Relaxed structures from a DFT study of Co(PF3)4 adsorbed on Co/Si-terminated CoSi(100)

They can include metastable forms and reference structures, such as a clean host or a free molecule. Learned potentials proposed many of the starting structures, and made any amorphous part.

A slab (Co65F12P4Si64), relaxed in rev-vdW-DF2 with the first 64 atoms held:
145
Lattice="12.4992 0 0 0 12.4992 0 0 0 27.5" pbc="T T F"
Co 0 2.219 6
Co 6.25 2.219 6
Co 3.125 5.344 6
Co 9.374 5.344 6
Co 0 8.469 6
Co 6.25 8.469 6
Co 3.125 11.594 6
Co 9.374 11.594 6
Si 0.983 0 6.055
Si 7.232 0 6.055
Si 4.107 3.125 6.055
Si 10.357 3.125 6.055
Si 0.983 6.25 6.055
Si 7.232 6.25 6.055
Si 4.107 9.374 6.055
Si 10.357 9.374 6.055
Si 4.687 0.58 6.874
Si 10.937 0.58 6.874
Co 2.468 1.562 6.929
Co 8.718 1.562 6.929
Si 1.562 3.704 6.874
Si 7.812 3.704 6.874
Co 5.593 4.687 6.929
Co 11.842 4.687 6.929
Si 4.687 6.829 6.874
Si 10.937 6.829 6.874
Co 2.468 7.812 6.929
Co 8.718 7.812 6.929
Si 1.562 9.954 6.874
Si 7.812 9.954 6.874
Co 5.593 10.937 6.929
Co 11.842 10.937 6.929
Co 4.687 2.468 8.21
Co 10.937 2.468 8.21
Co 1.562 5.593 8.21
Co 7.812 5.593 8.21
Co 4.687 8.718 8.21
Co 10.937 8.718 8.21
Co 1.562 11.842 8.21
Co 7.812 11.842 8.21
Si 0.58 1.562 8.264
Si 6.829 1.562 8.264
Si 3.704 4.687 8.264
Si 9.954 4.687 8.264
Si 0.58 7.812 8.264
Si 6.829 7.812 8.264
Si 3.704 10.937 8.264
Si 9.954 10.937 8.264
Co 5.344 0 9.138
Co 11.594 0 9.138
Si 3.125 0.983 9.084
Si 9.374 0.983 9.084
Co 2.219 3.125 9.138
Co 8.469 3.125 9.138
Si 0 4.107 9.084
Si 6.25 4.107 9.084
Co 5.344 6.25 9.138
Co 11.594 6.25 9.138
Si 3.125 7.232 9.084
Si 9.374 7.232 9.084
Co 2.219 9.374 9.138
Co 8.469 9.374 9.138
Si 0 10.357 9.084
Si 6.25 10.357 9.084
Co 0.014 2.216 10.425
Co 6.27 2.235 10.427
Co 3.134 5.335 10.427
Co 9.386 5.335 10.421
Co 0.014 8.467 10.429
Co 6.261 8.456 10.426
Co 3.139 11.598 10.429
Co 9.389 11.591 10.426
Si 0.987 0.002 10.495
Si 7.235 0 10.489
Si 4.117 3.133 10.493
Si 10.358 3.123 10.495
Si 0.982 6.248 10.48
Si 7.23 6.238 10.497
Si 4.11 9.376 10.486
Si 10.358 9.375 10.49
Si 4.704 0.572 11.291
Si 10.948 0.571 11.303
Co 8.744 1.532 11.306
Co 2.478 1.57 11.331
Si 1.573 3.69 11.328
Si 7.816 3.688 11.319
Co 11.858 4.665 11.303
Si 4.696 6.82 11.299
Si 10.939 6.819 11.298
Co 2.477 7.791 11.295
Co 8.736 7.782 11.299
Si 1.57 9.948 11.305
Si 7.819 9.945 11.294
Co 5.612 10.906 11.305
Co 11.861 10.912 11.314
Co 5.59 4.684 11.397
Co 4.745 2.473 12.6
Co 11.005 2.497 12.621
Co 1.592 5.618 12.599
Co 7.842 5.588 12.605
Co 4.714 8.712 12.597
Co 10.972 8.737 12.608
Co 1.607 11.857 12.617
Co 7.861 11.863 12.605
Si 0.62 1.54 12.822
Si 6.862 1.561 12.829
Si 3.703 4.641 12.801
Si 9.974 4.681 12.843
Si 0.597 7.803 12.843
Si 6.849 7.772 12.803
Si 9.982 10.915 12.849
Si 3.743 10.898 12.85
Si 3.234 0.905 13.434
Co 8.484 3.064 13.411
Co 11.579 6.21 13.412
Si 3.168 7.177 13.437
Co 2.213 9.312 13.418
Co 8.448 9.314 13.389
Co 5.349 12.438 13.384
Co 11.591 12.45 13.409
Si 9.482 0.941 13.465
Si 0.063 4.099 13.455
Si 9.454 7.183 13.457
Si 0.093 10.313 13.472
Si 6.342 10.305 13.457
Co 2.225 3.017 13.562
Si 6.361 4.044 13.649
Co 5.347 6.193 13.56
F 2.436 3.408 15.336
P 5.648 6.749 15.509
F 6.761 1.626 16.03
Co 5.658 4.666 16.043
F 6.937 7.594 15.966
F 4.388 1.618 16.167
F 8.755 5.492 16.294
F 4.635 7.714 16.286
P 5.584 2.59 16.458
F 2.657 5.785 16.68
P 7.479 4.894 17.015
P 3.907 4.993 17.207
F 8.2 3.632 17.642
F 3.183 3.805 17.934
F 5.668 2.315 18.011
F 7.514 5.815 18.294
F 4.176 5.871 18.495

A slab (Co65F12P4Si64), relaxed in rev-vdW-DF2 with the first 64 atoms held:
145
Lattice="12.4992 0 0 0 12.4992 0 0 0 27.5" pbc="T T F"
Co 0 2.219 6
Co 6.25 2.219 6
Co 3.125 5.344 6
Co 9.374 5.344 6
Co 0 8.469 6
Co 6.25 8.469 6
Co 3.125 11.594 6
Co 9.374 11.594 6
Si 0.983 0 6.055
Si 7.232 0 6.055
Si 4.107 3.125 6.055
Si 10.357 3.125 6.055
Si 0.983 6.25 6.055
Si 7.232 6.25 6.055
Si 4.107 9.374 6.055
Si 10.357 9.374 6.055
Si 4.687 0.58 6.874
Si 10.937 0.58 6.874
Co 2.468 1.562 6.929
Co 8.718 1.562 6.929
Si 1.562 3.704 6.874
Si 7.812 3.704 6.874
Co 5.593 4.687 6.929
Co 11.842 4.687 6.929
Si 4.687 6.829 6.874
Si 10.937 6.829 6.874
Co 2.468 7.812 6.929
Co 8.718 7.812 6.929
Si 1.562 9.954 6.874
Si 7.812 9.954 6.874
Co 5.593 10.937 6.929
Co 11.842 10.937 6.929
Co 4.687 2.468 8.21
Co 10.937 2.468 8.21
Co 1.562 5.593 8.21
Co 7.812 5.593 8.21
Co 4.687 8.718 8.21
Co 10.937 8.718 8.21
Co 1.562 11.842 8.21
Co 7.812 11.842 8.21
Si 0.58 1.562 8.264
Si 6.829 1.562 8.264
Si 3.704 4.687 8.264
Si 9.954 4.687 8.264
Si 0.58 7.812 8.264
Si 6.829 7.812 8.264
Si 3.704 10.937 8.264
Si 9.954 10.937 8.264
Co 5.344 0 9.138
Co 11.594 0 9.138
Si 3.125 0.983 9.084
Si 9.374 0.983 9.084
Co 2.219 3.125 9.138
Co 8.469 3.125 9.138
Si 0 4.107 9.084
Si 6.25 4.107 9.084
Co 5.344 6.25 9.138
Co 11.594 6.25 9.138
Si 3.125 7.232 9.084
Si 9.374 7.232 9.084
Co 2.219 9.374 9.138
Co 8.469 9.374 9.138
Si 0 10.357 9.084
Si 6.25 10.357 9.084
Co 0.022 2.217 10.429
Co 6.248 2.212 10.436
Co 3.143 5.335 10.43
Co 9.38 5.337 10.422
Co 0.015 8.467 10.426
Co 6.263 8.471 10.425
Co 3.138 11.614 10.425
Co 9.399 11.591 10.421
Si 0.988 0.017 10.505
Si 7.236 0.005 10.482
Si 4.101 3.113 10.523
Si 10.356 3.116 10.484
Si 7.228 6.245 10.49
Si 0.989 6.258 10.474
Si 4.11 9.376 10.488
Si 10.363 9.376 10.491
Si 4.7 0.571 11.331
Si 10.954 0.569 11.305
Co 8.739 1.536 11.304
Si 1.58 3.708 11.31
Si 7.815 3.69 11.295
Co 5.599 4.648 11.32
Co 11.843 4.671 11.271
Si 4.695 6.814 11.303
Si 10.937 6.826 11.291
Co 2.487 7.791 11.306
Co 8.733 7.778 11.303
Si 1.573 9.946 11.301
Si 7.833 9.938 11.287
Co 5.599 10.931 11.321
Co 11.869 10.916 11.314
Co 2.458 1.588 11.404
Co 10.984 2.491 12.609
Co 1.591 5.615 12.578
Co 7.849 5.606 12.607
Co 4.735 8.731 12.607
Co 10.985 8.736 12.608
Co 1.611 11.853 12.618
Co 7.875 11.852 12.575
Co 4.716 2.435 12.688
Si 9.965 4.673 12.843
Si 0.614 7.796 12.846
Si 3.743 10.902 12.826
Si 9.99 10.918 12.842
Si 0.608 1.546 12.909
Si 6.856 1.512 12.856
Si 3.721 4.652 12.875
Si 6.86 7.78 12.851
Co 8.453 3.06 13.398
Si 6.339 4.048 13.447
Si 0.023 4.088 13.364
Co 5.328 6.191 13.404
Co 11.581 6.203 13.393
Co 2.217 9.318 13.411
Co 8.474 9.312 13.389
Si 6.37 10.276 13.428
Co 11.582 12.446 13.418
Si 3.154 0.868 13.522
Si 9.468 0.939 13.459
Si 3.219 7.186 13.455
Si 9.469 7.186 13.46
Si 0.097 10.313 13.469
Co 5.419 12.357 13.523
Co 2.184 3.11 13.648
Co 4.393 1.237 15.345
P 1.782 3.766 15.609
F 7.442 12.278 15.81
F 1.946 5.315 15.902
P 5.842 12.252 15.854
F 0.285 3.622 16.142
F 5.573 10.684 16.103
F 4.981 4.267 16.311
F 1.341 0.779 16.361
F 2.689 11.333 16.396
P 2.881 0.405 16.493
P 5.288 2.722 16.54
F 6.87 2.848 16.59
F 2.441 3.293 16.978
F 5.874 0.007 17.464
F 2.967 0.503 18.062
F 5.042 2.701 18.092

A slab (Co65F12P4Si64), relaxed in rev-vdW-DF2 with the first 64 atoms held:
145
Lattice="12.4992 0 0 0 12.4992 0 0 0 27.5" pbc="T T F"
Co 0 2.219 6
Co 6.25 2.219 6
Co 3.125 5.344 6
Co 9.374 5.344 6
Co 0 8.469 6
Co 6.25 8.469 6
Co 3.125 11.594 6
Co 9.374 11.594 6
Si 0.983 0 6.055
Si 7.232 0 6.055
Si 4.107 3.125 6.055
Si 10.357 3.125 6.055
Si 0.983 6.25 6.055
Si 7.232 6.25 6.055
Si 4.107 9.374 6.055
Si 10.357 9.374 6.055
Si 4.687 0.58 6.874
Si 10.937 0.58 6.874
Co 2.468 1.562 6.929
Co 8.718 1.562 6.929
Si 1.562 3.704 6.874
Si 7.812 3.704 6.874
Co 5.593 4.687 6.929
Co 11.842 4.687 6.929
Si 4.687 6.829 6.874
Si 10.937 6.829 6.874
Co 2.468 7.812 6.929
Co 8.718 7.812 6.929
Si 1.562 9.954 6.874
Si 7.812 9.954 6.874
Co 5.593 10.937 6.929
Co 11.842 10.937 6.929
Co 4.687 2.468 8.21
Co 10.937 2.468 8.21
Co 1.562 5.593 8.21
Co 7.812 5.593 8.21
Co 4.687 8.718 8.21
Co 10.937 8.718 8.21
Co 1.562 11.842 8.21
Co 7.812 11.842 8.21
Si 0.58 1.562 8.264
Si 6.829 1.562 8.264
Si 3.704 4.687 8.264
Si 9.954 4.687 8.264
Si 0.58 7.812 8.264
Si 6.829 7.812 8.264
Si 3.704 10.937 8.264
Si 9.954 10.937 8.264
Co 5.344 0 9.138
Co 11.594 0 9.138
Si 3.125 0.983 9.084
Si 9.374 0.983 9.084
Co 2.219 3.125 9.138
Co 8.469 3.125 9.138
Si 0 4.107 9.084
Si 6.25 4.107 9.084
Co 5.344 6.25 9.138
Co 11.594 6.25 9.138
Si 3.125 7.232 9.084
Si 9.374 7.232 9.084
Co 2.219 9.374 9.138
Co 8.469 9.374 9.138
Si 0 10.357 9.084
Si 6.25 10.357 9.084
Co 0.018 2.214 10.423
Co 6.265 2.223 10.43
Co 3.141 5.342 10.429
Co 9.386 5.334 10.426
Co 0.009 8.464 10.426
Co 6.262 8.466 10.429
Co 3.142 11.592 10.43
Co 9.39 11.592 10.427
Si 4.114 3.13 10.489
Si 10.362 3.121 10.483
Si 0.983 6.247 10.487
Si 7.233 6.242 10.488
Si 4.111 9.376 10.49
Si 10.356 9.369 10.492
Si 0.987 12.496 10.489
Si 7.237 12.497 10.489
Si 4.699 0.572 11.31
Si 10.957 0.565 11.295
Co 2.486 1.542 11.304
Co 8.738 1.543 11.32
Si 1.57 3.697 11.301
Si 7.824 3.687 11.327
Co 5.607 4.674 11.345
Co 11.863 4.659 11.303
Si 4.702 6.819 11.319
Si 10.941 6.816 11.3
Co 2.477 7.792 11.299
Co 8.731 7.782 11.306
Si 1.567 9.946 11.301
Si 7.82 9.943 11.304
Co 5.608 10.921 11.323
Co 11.86 10.904 11.31
Co 4.732 2.495 12.607
Co 10.993 2.482 12.595
Co 1.604 5.617 12.61
Co 7.846 5.6 12.604
Co 4.724 8.742 12.609
Co 10.974 8.728 12.613
Co 1.61 11.865 12.609
Co 7.859 11.86 12.608
Si 0.611 1.543 12.84
Si 6.85 1.546 12.797
Si 3.724 4.667 12.827
Si 9.97 4.655 12.802
Si 0.597 7.791 12.843
Si 6.846 7.779 12.822
Si 3.735 10.92 12.849
Si 9.983 10.901 12.842
Si 9.492 0.904 13.44
Si 3.211 0.952 13.447
Co 2.207 3.076 13.411
Co 11.572 6.186 13.407
Si 3.187 7.208 13.434
Co 2.205 9.327 13.41
Co 8.451 9.312 13.411
Co 11.597 12.437 13.401
Co 5.336 12.452 13.444
Co 8.477 3.032 13.463
Si 6.338 4.046 13.536
Si 0.09 4.065 13.465
Co 5.33 6.178 13.472
Si 9.455 7.175 13.462
Si 0.095 10.311 13.47
Si 6.344 10.312 13.47
F 8.969 3.179 15.596
F 5.415 6.486 15.637
F 5.939 0.792 15.792
F 3.484 5.16 16.162
F 8.705 5.457 16.266
F 3.831 1.727 16.412
P 8.146 4.043 16.745
P 4.969 5.315 16.727
P 5.361 1.889 16.84
Co 6.179 3.745 17.156
F 4.602 6.379 17.847
F 9.253 3.791 17.853
F 5.299 0.874 18.06
P 6.203 3.811 19.218
F 6.743 5.104 19.949
F 7.04 2.746 20.029
F 4.847 3.671 20.018

A slab (Co65F12P4Si64), relaxed in rev-vdW-DF2 with the first 64 atoms held:
145
Lattice="12.4992 0 0 0 12.4992 0 0 0 27.5" pbc="T T F"
Co 0 2.219 6
Co 6.25 2.219 6
Co 3.125 5.344 6
Co 9.374 5.344 6
Co 0 8.469 6
Co 6.25 8.469 6
Co 3.125 11.594 6
Co 9.374 11.594 6
Si 0.983 0 6.055
Si 7.232 0 6.055
Si 4.107 3.125 6.055
Si 10.357 3.125 6.055
Si 0.983 6.25 6.055
Si 7.232 6.25 6.055
Si 4.107 9.374 6.055
Si 10.357 9.374 6.055
Si 4.687 0.58 6.874
Si 10.937 0.58 6.874
Co 2.468 1.562 6.929
Co 8.718 1.562 6.929
Si 1.562 3.704 6.874
Si 7.812 3.704 6.874
Co 5.593 4.687 6.929
Co 11.842 4.687 6.929
Si 4.687 6.829 6.874
Si 10.937 6.829 6.874
Co 2.468 7.812 6.929
Co 8.718 7.812 6.929
Si 1.562 9.954 6.874
Si 7.812 9.954 6.874
Co 5.593 10.937 6.929
Co 11.842 10.937 6.929
Co 4.687 2.468 8.21
Co 10.937 2.468 8.21
Co 1.562 5.593 8.21
Co 7.812 5.593 8.21
Co 4.687 8.718 8.21
Co 10.937 8.718 8.21
Co 1.562 11.842 8.21
Co 7.812 11.842 8.21
Si 0.58 1.562 8.264
Si 6.829 1.562 8.264
Si 3.704 4.687 8.264
Si 9.954 4.687 8.264
Si 0.58 7.812 8.264
Si 6.829 7.812 8.264
Si 3.704 10.937 8.264
Si 9.954 10.937 8.264
Co 5.344 0 9.138
Co 11.594 0 9.138
Si 3.125 0.983 9.084
Si 9.374 0.983 9.084
Co 2.219 3.125 9.138
Co 8.469 3.125 9.138
Si 0 4.107 9.084
Si 6.25 4.107 9.084
Co 5.344 6.25 9.138
Co 11.594 6.25 9.138
Si 3.125 7.232 9.084
Si 9.374 7.232 9.084
Co 2.219 9.374 9.138
Co 8.469 9.374 9.138
Si 0 10.357 9.084
Si 6.25 10.357 9.084
Co 0.009 2.214 10.426
Co 6.261 2.213 10.427
Co 3.14 5.345 10.428
Co 9.389 5.344 10.428
Co 0.019 8.465 10.427
Co 6.269 8.473 10.429
Co 3.139 11.589 10.428
Co 9.388 11.584 10.426
Si 4.108 3.125 10.485
Si 10.356 3.12 10.492
Si 0.987 6.25 10.492
Si 7.236 6.248 10.491
Si 4.116 9.378 10.488
Si 10.361 9.371 10.486
Si 0.982 12.495 10.487
Si 7.235 12.489 10.486
Si 4.697 0.57 11.314
Si 10.942 0.565 11.302
Co 2.475 1.541 11.299
Co 8.733 1.531 11.304
Si 1.566 3.697 11.301
Si 7.819 3.693 11.302
Co 5.61 4.662 11.311
Co 11.859 4.656 11.311
Si 4.702 6.822 11.299
Si 10.958 6.817 11.296
Co 2.487 7.797 11.315
Co 8.736 7.794 11.326
Si 1.573 9.944 11.313
Si 7.825 9.937 11.331
Co 5.61 10.924 11.339
Co 11.862 10.909 11.307
Co 4.72 2.492 12.601
Co 10.975 2.48 12.612
Co 1.607 5.615 12.611
Co 7.856 5.608 12.611
Co 4.74 8.741 12.605
Co 10.996 8.735 12.601
Co 1.604 11.867 12.609
Co 7.848 11.852 12.605
Si 0.597 1.542 12.841
Si 6.844 1.533 12.801
Si 3.732 4.667 12.84
Si 9.982 4.651 12.845
Si 0.615 7.795 12.848
Si 6.85 7.793 12.823
Si 3.726 10.919 12.802
Si 9.971 10.906 12.82
Si 3.185 0.958 13.44
Co 2.204 3.078 13.409
Co 8.449 3.059 13.407
Co 5.339 6.195 13.408
Co 11.596 6.189 13.402
Si 3.228 7.185 13.446
Si 9.495 7.156 13.438
Co 2.22 9.32 13.443
Co 11.575 12.439 13.411
Si 9.458 0.926 13.462
Si 0.094 4.062 13.471
Si 6.34 4.058 13.467
Co 8.473 9.284 13.468
Si 0.09 10.321 13.466
Si 6.328 10.312 13.534
Co 5.323 12.439 13.466
F 5.47 0.446 15.591
F 8.777 9.393 15.645
F 3.069 9.895 15.797
F 7.452 7.46 16.162
F 7.748 0.176 16.266
F 4.024 7.794 16.411
P 7.603 8.945 16.728
P 6.332 12.12 16.741
P 4.176 9.325 16.839
Co 6.029 10.154 17.151
F 6.081 0.728 17.849
F 8.661 8.581 17.854
F 3.167 9.253 18.064
P 6.084 10.185 19.213
F 7.372 10.727 19.95
F 5.939 8.831 20.016
F 5.013 11.023 20.016
